Relaxed surfaces of Pt8Te7 (R3m)

Miller indices refer to the conventional cell with roughly a = 7.9 Å, c = 19.9 Å. A slab's termination, or an adsorbate's site, needn't be the most stable one. Unless it was free, the lattice is the bulk crystal's, which may come from another functional.

A (0001) slab (16 Pt and 14 Te atoms), relaxed in RPBE with the first 15 atoms held:
30
Lattice="7.8521 0 0 -3.9261 6.8002 0 0 0 25.0404" pbc="T T F"
Pt 0 2.247 9.934
Pt -1.98 5.677 9.934
Pt 1.98 5.677 9.934
Pt 3.926 2.267 9.962
Te -1.946 3.41 11.216
Te 1.946 3.41 11.216
Te 0 6.78 11.216
Te 1.981 1.144 13.824
Te 5.871 1.144 13.824
Te 3.926 4.513 13.824
Te 0 4.533 13.929
Pt 3.926 2.267 15.137
Pt 0 2.248 15.157
Pt -1.979 5.676 15.157
Pt 1.979 5.676 15.157
Te -1.925 3.422 7.052
Te 1.925 3.422 7.052
Te 0 6.757 7.052
Te 0 0 7.275
Pt 1.998 1.154 8.41
Pt 5.854 1.154 8.41
Pt 0 4.533 8.423
Pt 3.926 4.493 8.41
Pt 3.926 0.025 16.655
Pt 1.985 3.388 16.655
Pt 5.868 3.388 16.655
Pt 0 0 16.758
Te 1.99 1.149 18.005
Te 5.862 1.149 18.005
Te 3.926 4.503 18.005

A (0001) slab with OH added as an adsorbate (1 H, 1 O, 16 Pt and 14 Te atoms), relaxed in RPBE with the first 15 atoms held:
32
Lattice="7.8521 0 0 -3.9261 6.8002 0 0 0 25.0404" pbc="T T F"
Te -1.925 3.422 5.802
Te 1.925 3.422 5.802
Te 0 6.757 5.802
Te 0 0 6.025
Pt 1.998 1.154 7.16
Pt 5.854 1.154 7.16
Pt 0 4.533 7.173
Pt 3.926 4.493 7.16
Pt 0 2.247 8.684
Pt 3.926 2.267 8.712
Pt -1.98 5.677 8.684
Pt 1.98 5.677 8.684
Te -1.946 3.41 9.966
Te 1.946 3.41 9.966
Te 0 6.78 9.966
Te 2.02 1.166 15.334
Te 5.832 1.166 15.334
Te 3.926 4.468 15.334
Te 0 4.533 15.53
Pt 0 2.202 16.656
Pt -2.019 5.699 16.656
Pt 2.019 5.699 16.656
Pt 3.926 2.267 16.795
Pt -1.912 3.43 18.201
Pt 1.912 3.43 18.201
Pt 0 6.741 18.201
Pt 0 0 18.294
O 0 4.533 19.024
Te 1.997 1.153 19.502
Te 5.855 1.153 19.502
Te 3.926 4.494 19.502
H 0 4.533 19.999

A (0001) slab with OH added as an adsorbate (1 H, 1 O, 16 Pt and 14 Te atoms), relaxed in RPBE with the first 15 atoms held:
32
Lattice="7.8521 0 0 -3.9261 6.8002 0 0 0 25.0404" pbc="T T F"
Te -1.925 3.422 5.802
Te 1.925 3.422 5.802
Te 0 6.757 5.802
Te 0 0 6.025
Pt 1.998 1.154 7.16
Pt 5.854 1.154 7.16
Pt 0 4.533 7.173
Pt 3.926 4.493 7.16
Pt 0 2.247 8.684
Pt 3.926 2.267 8.712
Pt -1.98 5.677 8.684
Pt 1.98 5.677 8.684
Te -1.946 3.41 9.966
Te 1.946 3.41 9.966
Te 0 6.78 9.966
Te 1.886 1.19 15.126
Te 5.751 1.195 15.117
Te 3.825 4.545 15.125
Te -0.064 4.55 16.31
Pt 3.819 2.311 16.489
Pt -0.108 2.014 16.626
Pt -2.264 5.824 16.614
Pt 2.11 5.857 16.623
Pt 3.777 0.014 18.093
Pt 1.867 3.435 18.075
Pt 5.785 3.493 18.096
Pt 3.919 6.785 18.471
Te 5.733 1.199 19.268
Te 1.979 1.259 19.556
Te 3.805 4.429 19.556
O 5.383 1.251 21.294
H 5.973 1.929 21.676

A (0001) slab (16 Pt and 14 Te atoms), relaxed in RPBE with the first 15 atoms held:
30
Lattice="7.8521 0 0 -3.9261 6.8002 0 0 0 25.0404" pbc="T T F"
Te -1.925 3.422 5.802
Te 1.925 3.422 5.802
Te 0 6.757 5.802
Te 0 0 6.025
Pt 1.998 1.154 7.16
Pt 5.854 1.154 7.16
Pt 0 4.533 7.173
Pt 3.926 4.493 7.16
Pt 0 2.247 8.684
Pt 3.926 2.267 8.712
Pt -1.98 5.677 8.684
Pt 1.98 5.677 8.684
Te -1.946 3.41 9.966
Te 1.946 3.41 9.966
Te 0 6.78 9.966
Te 1.71 1.326 15.098
Te 5.56 1.317 15.094
Te 3.638 4.657 15.097
Te -0.29 4.7 16.357
Pt 3.639 2.433 16.479
Pt -0.293 2.142 16.604
Pt -2.505 5.981 16.604
Pt 1.927 5.977 16.605
Pt 1.681 3.561 18.048
Pt 5.596 3.565 18.049
Pt 3.639 0.173 18.051
Pt 7.562 0.166 18.465
Te 1.779 1.359 19.49
Te 5.498 1.361 19.49
Te 3.638 4.579 19.488

A (0001) slab with O2H added as an adsorbate (1 H, 2 O, 16 Pt and 14 Te atoms), relaxed in RPBE with the first 15 atoms held:
33
Lattice="7.8521 0 0 -3.9261 6.8002 0 0 0 25.0404" pbc="T T F"
Te -1.925 3.422 5.802
Te 1.925 3.422 5.802
Te 0 6.757 5.802
Te 0 0 6.025
Pt 1.998 1.154 7.16
Pt 5.854 1.154 7.16
Pt 0 4.533 7.173
Pt 3.926 4.493 7.16
Pt 0 2.247 8.684
Pt 3.926 2.267 8.712
Pt -1.98 5.677 8.684
Pt 1.98 5.677 8.684
Te -1.946 3.41 9.966
Te 1.946 3.41 9.966
Te 0 6.78 9.966
Te 1.993 1.125 15.148
Te 5.825 1.117 15.166
Te 3.9 4.438 15.156
Te -0.04 4.488 16.054
Pt -0.009 1.969 16.635
Pt 3.914 2.221 16.599
Pt 2.146 5.739 16.627
Pt -2.214 5.766 16.625
Pt -1.941 3.391 18.082
Pt 1.919 3.376 18.08
Pt -0.026 6.722 18.08
Pt 3.892 6.754 18.464
O -0.072 4.537 19.173
Te 2.031 1.148 19.464
Te 5.762 1.155 19.459
Te 3.908 4.377 19.468
O -0.092 4.689 20.638
H 0.231 3.809 20.914
